Relaxed surfaces of Ba3ReTa4O15 (P4/mbm)

Miller indices refer to the conventional cell with roughly a = 12.6 Å, c = 4.0 Å. A slab's termination, or an adsorbate's site, needn't be the most stable one. Unless it was free, the lattice is the bulk crystal's, which may come from another functional.

A (101) slab (18 Ba, 90 O, 6 Re and 24 Ta atoms, net moment 2 μB), relaxed in r2SCAN with the first 56 atoms held:
138
Lattice="12.6352 0 0 0 13.239 0 0 0 28.1406" pbc="T T F"
Ba 0 2.36 11.92
O 6.318 2.36 11.92
O 10.656 8.937 11.933
Re 0 8.979 11.92
O 1.979 9.022 11.906
O 2.601 1.385 12.225
Ta 3.602 8.071 12.204
O 8.11 8.188 12.168
Ba 8.411 0.362 12.545
O 12.59 7.09 12.511
O 5.488 7.269 12.455
Ta 7.269 6.388 12.731
O 11.614 13.117 12.696
O 2.786 6.321 12.751
Ta 0.951 5.542 12.995
O 9.103 5.609 12.974
O 5.296 12.052 13.029
O 6.273 4.839 13.215
Ba 2.093 11.567 13.181
O 11.806 4.661 13.271
Ta 9.92 3.858 13.522
O 8.919 10.544 13.501
O 1.793 3.742 13.558
Re 6.318 2.95 13.806
O 8.297 2.907 13.819
O 4.338 2.993 13.793
O 0 9.569 13.806
Ba 6.318 9.569 13.806
Ta 2.716 2.042 14.09
O 10.843 2.158 14.054
O 3.717 8.595 14.111
O 0.83 1.239 14.341
O 6.362 1.061 14.397
Ba 10.542 7.572 14.431
O 3.532 0.291 14.638
Ta 11.684 0.358 14.617
O 7.339 7.087 14.582
O 1.021 6.022 14.915
Ta 5.366 12.751 14.881
O 9.85 12.818 14.86
Ba 4.224 5.538 15.067
O 0.045 12.048 15.101
O 7.147 11.87 15.157
O 10.034 4.514 15.387
O 4.525 10.951 15.444
Ta 9.033 11.067 15.408
Ba 0 3.54 15.692
O 6.318 3.54 15.692
O 10.656 10.117 15.705
Re 0 10.159 15.692
O 1.979 10.202 15.679
O 8.11 9.368 15.94
O 2.601 2.565 15.997
Ta 3.602 9.251 15.976
O 5.488 8.449 16.227
O 12.59 8.27 16.283
O 4.797 6.949 7.767
O 2.219 8.199 7.837
O 7.473 6.159 7.999
Ta 3.183 6.828 8.496
O 2.549 4.969 8.624
O 12.494 5.684 8.605
O 9.309 4.148 8.968
Ta 7.556 4.854 9.181
O 6.105 3.633 9.297
Ta 0.809 4.329 9.28
Ba 6.448 8.37 9.307
O 5.096 10.667 9.305
O 11.825 3.175 9.408
Ba 2.249 10.147 9.433
O 1.803 2.469 9.699
O 8.968 9.097 9.762
Ta 10.02 2.533 9.863
Ba 10.669 7.058 9.852
O 4.323 1.674 10.01
O 8.232 1.843 9.952
O 10.8 0.767 10.098
Re 6.26 1.769 10.18
O 0.082 8.536 10.155
O 3.619 7.364 10.274
O 0.823 0 10.403
Ta 2.63 0.876 10.435
O 6.263 13.133 10.504
O 3.448 12.354 10.691
O 7.39 5.843 10.755
Ta 5.374 11.445 10.94
O 10.002 11.531 10.999
Ta 11.655 12.429 10.975
Ba 4.077 4.254 11.147
O 1.024 4.794 11.078
O 7.134 10.653 11.294
O 0.096 10.891 11.276
Ta 8.965 9.795 11.479
O 10.04 3.11 11.61
O 4.458 9.759 11.684
Ba 8.828 1.716 16.329
O 2.814 7.416 16.42
O 11.679 0.993 16.454
Ta 7.194 7.646 16.578
Ta 0.98 6.784 16.843
O 9.14 6.861 16.834
O 5.213 13.211 16.849
Ba 1.789 0.001 17.002
O 6.229 5.99 16.968
O 11.83 5.799 17.125
O 1.707 4.891 17.189
O 8.831 11.997 17.178
Ta 9.97 5.205 17.353
Re 6.361 4.124 17.543
O 8.346 4.13 17.499
O 4.337 4.298 17.473
O 0.014 10.841 17.513
O 10.777 3.246 17.785
O 3.831 9.514 17.839
Ta 2.701 3.489 18.045
Ba 6.183 10.751 18.021
O 6.871 2.12 18.166
O 0.842 2.466 18.232
Ta 5.33 1.049 18.359
O 7.264 8.278 18.351
O 3.57 1.717 18.567
Ta 11.727 1.816 18.728
Ba 3.985 6.948 18.71
O 1.267 7.08 18.662
Ta 9.58 12.207 18.888
O 9.812 0.899 19.019
Ba 9.725 8.508 18.989
Re 11.95 11.427 19.114
O 12.533 0.016 19.189
O 10.032 5.579 19.216
O 6.375 4.476 19.263
O 5.704 13.043 19.572
O 2.601 4.313 19.667
Ba 0.098 5.05 19.738
O 8.565 11.028 19.813
Ba 8.778 3.269 19.924
O 11.525 2.69 20.302
O 11.664 10.146 20.291

A (101) slab (18 Ba, 90 O, 6 Re and 24 Ta atoms), relaxed in r2SCAN with the first 58 atoms held:
138
Lattice="12.6352 0 0 0 13.239 0 0 0 27.9322" pbc="T T F"
O 0.83 0.059 11.672
O 6.362 13.12 11.728
Ba 10.542 6.392 11.762
O 7.339 5.907 11.914
Ta 11.684 12.417 11.948
O 3.532 12.35 11.969
O 1.021 4.842 12.247
Ta 5.366 11.571 12.212
O 9.85 11.638 12.191
Ba 4.224 4.358 12.398
O 0.045 10.869 12.432
O 7.147 10.69 12.488
O 10.034 3.334 12.718
Ta 9.033 9.888 12.739
O 4.525 9.771 12.775
Ba 0 2.36 13.023
O 6.318 2.36 13.023
O 10.656 8.937 13.036
Re 0 8.979 13.023
O 1.979 9.022 13.01
O 2.601 1.385 13.328
Ta 3.602 8.071 13.307
O 8.11 8.188 13.271
Ba 8.411 0.362 13.648
O 12.59 7.09 13.614
O 5.488 7.269 13.558
Ta 7.269 6.388 13.834
O 11.614 13.117 13.8
O 2.786 6.321 13.855
Ta 0.951 5.542 14.098
O 9.103 5.609 14.078
O 5.296 12.052 14.133
O 6.273 4.839 14.318
Ba 2.093 11.567 14.284
O 11.806 4.661 14.374
Ta 9.92 3.858 14.625
O 8.919 10.544 14.604
O 1.793 3.742 14.661
Re 6.318 2.95 14.909
O 8.297 2.907 14.923
O 4.338 2.993 14.896
O 0 9.569 14.909
Ba 6.318 9.569 14.909
Ta 2.716 2.042 15.193
O 10.843 2.158 15.157
O 3.717 8.595 15.214
O 0.83 1.239 15.444
O 6.362 1.061 15.5
Ba 10.542 7.572 15.534
O 3.532 0.291 15.741
Ta 11.684 0.358 15.72
O 7.339 7.087 15.686
O 1.021 6.022 16.019
Ta 5.366 12.751 15.984
O 9.85 12.818 15.964
Ba 4.224 5.538 16.17
O 0.045 12.048 16.204
O 7.147 11.87 16.26
O 12.206 12.102 7.279
O 9.971 10.147 8.198
O 1.235 3.366 8.543
Ta 11.736 10.846 8.451
O 0.534 9.663 8.708
Ba 12.556 1.13 8.844
Ba 3.88 2.631 8.788
O 2.049 7.255 8.754
O 9.931 1.711 9.076
O 11.037 7.742 9.053
O 4.356 8.469 9.108
Ta 9.344 8.479 9.152
O 6.301 1.253 9.415
O 8.218 6.952 9.438
O 2.624 0.318 9.53
O 5.55 5.998 9.459
Re 0.359 7.724 9.458
Ta 3.737 6.819 9.625
Ba 2.973 10.729 9.707
Ba 8.324 12.77 9.756
O 0.106 5.864 9.866
O 2.931 4.93 9.988
O 11.581 11.916 9.965
O 8.923 4.297 10.146
Ta 1.027 4.212 10.183
Ta 7.276 5.242 10.189
O 5.358 10.934 10.421
O 11.792 3.361 10.493
O 6.241 3.701 10.547
Ta 9.974 2.593 10.688
O 8.854 9.417 10.7
Ba 6.254 8.579 10.938
O 1.816 2.546 10.99
O 8.269 1.705 11.25
O 4.341 1.84 11.193
Re 6.307 1.787 11.183
O 12.457 8.386 11.155
Ta 2.65 0.786 11.375
O 10.849 0.922 11.419
O 3.759 7.22 11.444
O 10.077 4.709 16.488
O 4.532 11.008 16.514
Ta 8.968 11.144 16.557
O 10.659 10.09 16.74
Re 12.625 10.142 16.749
O 1.952 10.224 16.682
O 6.141 3.543 16.777
O 8.133 9.383 16.942
Ba 12.572 3.35 16.995
O 2.537 2.513 17.232
Ta 3.656 9.336 17.244
O 12.559 8.228 17.385
O 5.474 8.568 17.439
O 11.676 0.996 17.511
Ta 0.959 6.687 17.743
Ta 7.346 7.717 17.749
O 2.606 7.632 17.786
O 9.249 7 17.944
O 5.263 0.014 17.967
O 6.424 6.065 18.066
Ba 9.29 1.2 18.224
Ba 2.007 12.398 18.176
Ta 10.055 5.11 18.308
O 8.942 11.611 18.402
Re 6.677 4.206 18.474
O 1.9 4.977 18.495
O 11.868 5.932 18.473
O 12.619 10.676 18.517
Ta 3.026 3.451 18.78
O 10.674 3.46 18.825
O 4.719 4.187 18.878
O 3.613 10.218 18.856
Ba 10.198 9.298 19.145
Ba 6.238 10.8 19.088
O 6.853 2.266 19.224
O 8.367 4.674 19.179
O 7.552 8.564 19.39
Ta 5.418 1.084 19.481
O 3.654 1.783 19.735
O 5.889 13.066 20.653

A (001) slab (18 Ba, 90 O, 6 Re and 24 Ta atoms), relaxed in r2SCAN with the first 46 atoms held:
138
Lattice="12.6352 0 0 0 12.6352 0 0 0 25.681" pbc="T T F"
O 4.338 0.045 11.852
Re 6.318 0 11.852
O 1.793 0.83 11.852
Ta 9.92 0.951 11.852
O 11.806 1.793 11.852
O 6.273 1.979 11.852
Ta 0.951 2.716 11.852
O 9.103 2.786 11.852
O 2.786 3.532 11.852
Ta 7.269 3.602 11.852
O 12.59 4.338 11.852
O 5.488 4.525 11.852
Ta 3.602 5.366 11.852
O 8.11 5.488 11.852
Re 0 6.318 11.852
O 10.656 6.273 11.852
O 1.979 6.362 11.852
O 4.525 7.147 11.852
Ta 9.033 7.269 11.852
O 7.147 8.11 11.852
O 0.045 8.297 11.852
Ta 5.366 9.033 11.852
O 9.85 9.103 11.852
O 3.532 9.85 11.852
Ta 11.684 9.92 11.852
O 6.362 10.656 11.852
O 0.83 10.843 11.852
Ta 2.716 11.684 11.852
O 10.843 11.806 11.852
O 8.297 12.59 11.852
Ba 0 0 13.829
O 6.318 0 13.829
O 10.034 1.021 13.829
Ba 4.224 2.093 13.829
O 1.021 2.601 13.829
O 7.339 3.717 13.829
Ba 10.542 4.224 13.829
O 3.717 5.296 13.829
O 0 6.318 13.829
Ba 6.318 6.318 13.829
O 8.919 7.339 13.829
Ba 2.093 8.411 13.829
O 5.296 8.919 13.829
O 11.614 10.034 13.829
Ba 8.411 10.542 13.829
O 2.601 11.614 13.829
O 9.012 2.695 7.581
O 2.695 3.623 7.581
O 9.941 9.012 7.581
O 3.623 9.941 7.581
O 1.8 0.824 7.712
O 11.811 1.801 7.712
O 5.493 4.517 7.712
O 8.118 5.493 7.712
O 4.517 7.142 7.712
O 7.142 8.118 7.712
O 0.825 10.835 7.712
O 10.835 11.811 7.712
O 8.305 0.039 7.829
O 6.357 1.987 7.829
O 0.04 4.33 7.829
O 1.987 6.278 7.829
O 10.648 6.357 7.829
O 12.596 8.305 7.829
O 6.278 10.648 7.829
O 4.33 12.596 7.829
Ta 9.955 0.956 7.934
Ta 0.956 2.68 7.934
Ta 7.273 3.638 7.934
Ta 3.638 5.362 7.934
Ta 8.998 7.273 7.934
Ta 5.362 8.998 7.934
Ta 11.68 9.955 7.934
Ta 2.68 11.68 7.934
Re 6.318 0 7.967
Re 0 6.318 7.967
Ba 4.283 2.035 9.748
Ba 10.6 4.283 9.748
Ba 2.035 8.353 9.748
Ba 8.353 10.6 9.748
Ba 0 0 9.845
O 10.054 1.05 9.772
O 1.05 2.581 9.772
O 7.367 3.736 9.772
O 3.736 5.268 9.772
Ba 6.318 6.318 9.845
O 8.899 7.367 9.772
O 5.268 8.899 9.772
O 11.586 10.054 9.772
O 2.581 11.586 9.772
O 6.318 0 9.869
O 0 6.318 9.869
Re 6.318 0 15.714
O 4.337 0.11 15.738
O 6.207 1.98 15.738
O 12.525 4.337 15.738
O 10.655 6.207 15.738
Re 0 6.318 15.714
O 1.98 6.428 15.738
O 0.11 8.298 15.738
O 6.428 10.655 15.738
O 8.298 12.525 15.738
O 1.754 0.877 15.823
O 11.759 1.754 15.823
O 5.441 4.563 15.823
O 8.071 5.441 15.823
O 4.564 7.194 15.823
O 7.194 8.072 15.823
O 0.877 10.881 15.823
O 10.881 11.759 15.823
Ta 9.953 0.967 15.984
Ta 0.967 2.682 15.984
O 9.093 2.776 15.954
O 2.776 3.542 15.954
Ta 7.285 3.636 15.984
Ta 3.636 5.351 15.984
Ta 9 7.285 15.984
Ta 5.351 9 15.984
O 9.859 9.093 15.954
O 3.542 9.86 15.954
Ta 11.668 9.953 15.984
Ta 2.682 11.668 15.984
O 6.318 0 17.572
O 0 6.318 17.572
Ba 4.431 1.886 17.704
Ba 10.749 4.431 17.704
Ba 1.886 8.204 17.704
Ba 8.204 10.749 17.704
O 10.041 0.764 17.81
O 0.764 2.594 17.81
O 7.082 3.723 17.81
O 3.724 5.554 17.81
O 8.912 7.082 17.81
O 5.554 8.912 17.81
O 11.871 10.041 17.81
O 2.594 11.871 17.81
Ba 0 0 17.979
Ba 6.318 6.318 17.979

A (110) slab (12 Ba, 60 O, 4 Re and 16 Ta atoms, net moment 0.3 μB), relaxed in r2SCAN:
92
Lattice="3.9524 0 0 0 17.8689 0 0 0 33.6689" pbc="T T F"
Ba 0 0.139 7.926
O 1.976 1.74 8.518
O 1.976 13.382 8.602
O 1.976 6.723 8.663
O 0 15.364 8.866
O 0 11.472 9.01
Ta 1.976 11.511 9.302
Ta 1.976 15.156 9.309
O 1.976 17.113 9.309
O 1.976 9.612 9.536
Ba 0 5.017 9.573
Ta 1.976 7.747 10.173
O 0 1.052 10.369
Ta 1.976 1.375 10.387
O 0 7.805 10.412
O 1.976 3.164 10.873
O 1.976 5.941 11.078
O 1.976 11.853 11.104
O 1.976 14.938 11.121
O 1.976 0.514 12.285
O 0 4.505 12.381
Re 1.976 4.521 12.384
O 1.976 8.459 12.392
O 0 13.378 12.41
Ba 0 10.322 12.464
Re 1.976 13.372 12.457
Ba 0 16.392 12.714
O 1.976 3.07 13.739
O 1.976 11.956 13.793
O 1.976 14.785 13.785
O 1.976 5.816 13.891
Ta 1.976 7.714 14.14
O 0 1.086 14.214
Ta 1.976 1.216 14.158
O 0 7.838 14.284
O 1.976 17.158 14.889
O 1.976 9.605 15.017
Ba 0 4.399 15.294
Ta 1.976 11.486 15.649
Ta 1.976 15.241 15.676
O 0 15.31 15.687
O 0 11.485 15.775
O 1.976 1.838 16.1
O 1.976 7.102 16.196
O 1.976 13.387 16.351
Ba 0 17.844 16.814
Ba 0 8.909 16.855
O 1.976 4.452 17.318
O 1.976 16.036 17.473
O 1.976 10.773 17.569
O 0 2.551 17.893
Ta 1.976 2.551 18.02
Ta 1.976 6.307 17.993
O 0 6.376 17.982
Ba 0 13.333 18.375
O 1.976 0.67 18.652
O 1.976 8.224 18.78
O 0 16.773 19.385
O 0 10.021 19.455
Ta 1.976 10.151 19.511
Ta 1.976 16.648 19.529
O 1.976 14.75 19.778
O 1.976 3.021 19.876
O 1.976 5.85 19.884
O 1.976 12.004 19.93
Ba 0 7.458 20.954
Ba 0 1.387 21.205
Re 1.976 4.438 21.212
O 0 4.443 21.259
O 0 13.44 21.288
Re 1.976 13.456 21.284
O 1.976 17.393 21.277
O 1.976 9.449 21.384
O 1.976 6.004 22.548
O 1.976 2.918 22.564
O 1.976 14.876 22.591
O 1.976 12.099 22.796
O 0 9.986 23.3
Ta 1.976 10.309 23.282
O 0 16.739 23.256
Ta 1.976 16.681 23.496
O 1.976 0.677 24.132
Ba 0 13.951 24.096
Ta 1.976 2.577 24.367
Ta 1.976 6.221 24.36
O 1.976 8.179 24.36
O 0 2.538 24.659
O 0 6.43 24.802
O 1.976 15.657 25.006
O 1.976 4.448 25.067
O 1.976 10.675 25.151
Ba 0 9.073 25.743

A (100) slab (6 Ba, 30 O, 2 Re and 8 Ta atoms, net moment 0.8 μB), relaxed in r2SCAN with the first 18 atoms held:
46
Lattice="3.9524 0 0 0 12.6352 0 0 0 28.2484" pbc="T T F"
Ba 0 2.093 11.786
O 0 5.296 12.293
Ta 1.976 5.366 12.408
O 1.976 9.85 12.478
O 1.976 3.532 13.225
Ta 1.976 11.684 13.294
O 0 11.614 13.409
Ba 0 8.411 13.917
O 1.976 6.362 14.031
O 1.976 0.83 14.218
O 0 2.601 14.989
Ta 1.976 2.716 15.059
O 1.976 10.843 15.181
Ba 0 0 16.01
O 0 6.318 16.01
Re 1.976 6.318 16.01
O 1.976 8.297 15.965
O 1.976 4.338 16.055
O 1.976 4.824 7.927
O 1.976 1.377 8.434
Ta 1.976 3.351 8.943
O 1.976 8.073 8.92
O 0 3.15 9.123
Ba 0 6.407 9.168
Re 1.976 0.02 9.663
O 0 0.061 9.678
O 1.976 10.783 9.812
Ta 1.976 8.98 10.513
O 1.976 4.054 10.703
O 0 8.821 10.772
O 1.976 6.991 11.382
O 1.976 0.068 11.633
O 1.976 1.768 16.805
Ta 1.976 9.993 16.916
O 0 9.975 17.049
O 1.976 11.741 17.793
Ba 0 4.04 18.007
O 1.976 6.048 18.065
O 0 0.978 18.585
Ta 1.976 1.159 18.852
O 1.976 9.265 18.922
Ta 1.976 7.43 19.326
O 1.976 2.909 19.375
O 0 7.342 19.661
Ba 0 11.101 19.796
O 1.976 0.036 20.344

A (111) slab (18 Ba, 90 O, 6 Re and 24 Ta atoms, net moment 2 μB), relaxed in r2SCAN with the first 53 atoms held:
138
Lattice="13.239 0 0 1.18 13.1863 0 0 0 26.4301" pbc="T T F"
O 3.729 5.923 11.239
O 13.441 9.779 11.239
O 8.098 1.352 11.301
Ba 2.852 0.566 11.515
O 12.059 4.974 11.515
Ba 8.027 9.383 11.515
O 6.029 11.568 11.515
O 2.781 8.597 11.728
O 10.677 0.17 11.79
O 7.15 4.026 11.79
Ta 4.531 7.658 12.019
Ta 2.002 10.424 12.019
O 2.367 3.679 12.286
O 6.231 6.621 12.265
O 11.084 8.623 12.286
O 1.121 12.209 12.265
Ta 12.377 0.902 12.564
Ta 8.031 5.654 12.564
O 11.426 2.542 12.743
O 9.58 4.561 12.743
Ba 0.818 6.802 12.712
O 5.482 9.128 12.768
O 3.55 11.24 12.768
O 5.824 1.855 12.87
O 9.577 12.229 12.87
O 0.889 1.528 13.322
Ba 4.85 4.435 13.322
Re 11.469 4.435 13.322
O 8.81 7.342 13.322
Re 5.44 11.028 13.322
Ba 12.059 11.028 13.322
O 3.875 7.014 13.774
O 1.302 9.828 13.774
Ba 8.881 2.068 13.931
O 13.358 4.309 13.901
O 11.512 6.328 13.901
O 7.329 10.816 13.875
O 5.397 12.929 13.875
Ta 1.668 3.216 14.08
Ta 10.561 7.968 14.08
O 11.854 0.247 14.358
O 3.468 2.249 14.379
O 7.332 5.191 14.358
O 9.758 9.847 14.379
Ta 5.168 1.212 14.624
Ta 8.877 11.632 14.624
O 6.918 0.273 14.916
O 2.549 4.843 14.854
O 12.261 8.7 14.854
O 10.879 3.895 15.129
Ba 6.847 8.304 15.129
O 4.85 10.489 15.129
Ba 2.852 12.673 15.129
O 5.988 7.902 7.387
O 2.362 11.827 7.369
O 13.225 1.093 7.911
O 8.335 6.48 7.917
O 7.143 12.616 7.93
Ba 9.308 11.202 8.012
Ba 4.63 1.839 8.09
O 12.943 5.944 8.123
O 3.719 9.461 8.21
Ta 5.584 9.084 8.628
Ta 3.508 11.354 8.619
O 3.701 4.765 8.692
O 12.598 9.641 8.719
Ba 1.456 7.857 8.798
O 7.154 10.086 9.092
O 4.629 12.837 9.094
O 9.537 0.052 9.235
Ta 0.366 2.221 9.221
O 6.913 2.925 9.243
O 12.241 3.469 9.152
O 10.524 5.22 9.208
Ba 6.111 5.574 9.208
Ta 9.486 6.751 9.231
Ba 13.272 12.167 9.226
O 10.078 8.565 9.413
O 2.213 2.611 9.467
Re 6.509 12.03 9.633
Ba 9.656 2.77 9.717
Re 12.491 5.399 9.726
O 2.439 11.137 10.138
O 1.248 5.326 10.206
O 5.31 8.051 10.158
O 5.408 0.757 10.286
Ta 2.942 4.409 10.341
O 12.615 7.36 10.34
O 8.441 11.928 10.287
Ta 11.837 9.143 10.359
O 13.187 1.169 10.701
O 8.386 6.485 10.714
O 10.93 10.915 10.68
O 4.618 3.277 10.768
Ta 6.338 2.325 10.971
Ta 10.072 12.736 10.974
O 6.149 2.822 15.331
O 1.59 7.501 15.29
O 10.578 12.431 15.331
Ta 3.271 6.506 15.743
Ta 13.974 9.28 15.746
O 1.227 2.539 15.973
O 4.98 5.365 15.99
O 9.834 7.61 15.973
O 13.003 11.06 15.981
Ta 6.681 4.469 16.312
Ta 12.225 12.822 16.342
O 4.242 8.056 16.393
O 2.373 10.097 16.393
O 10.32 1.551 16.548
O 8.53 3.598 16.48
O 4.585 0.896 16.59
O 8.498 11.041 16.566
Ba 13.155 5.965 16.665
Re 10.458 3.468 16.793
Re 4.248 9.942 16.795
O 12.867 0.256 17.075
O 7.448 6.195 17.09
O 2.477 5.864 17.303
O 13.282 8.519 17.3
Ba 7.701 1.225 17.422
Ta 0.205 2.01 17.447
Ta 9.263 6.602 17.439
O 10.541 5.251 17.642
O 12.175 3.36 17.741
O 6.121 9.655 17.661
O 4.123 11.841 17.658
Ba 3.559 3.549 17.804
Ba 11.065 9.79 17.823
O 6.199 3.595 17.862
O 11.397 12.367 17.897
Ta 7.569 10.747 18.143
Ta 5.353 13.171 18.156
O 7.071 12.516 18.72
O 1.356 2.191 18.768
O 9.583 7.689 18.786
O 3.752 1.239 19.311
O 8.763 10.163 19.29
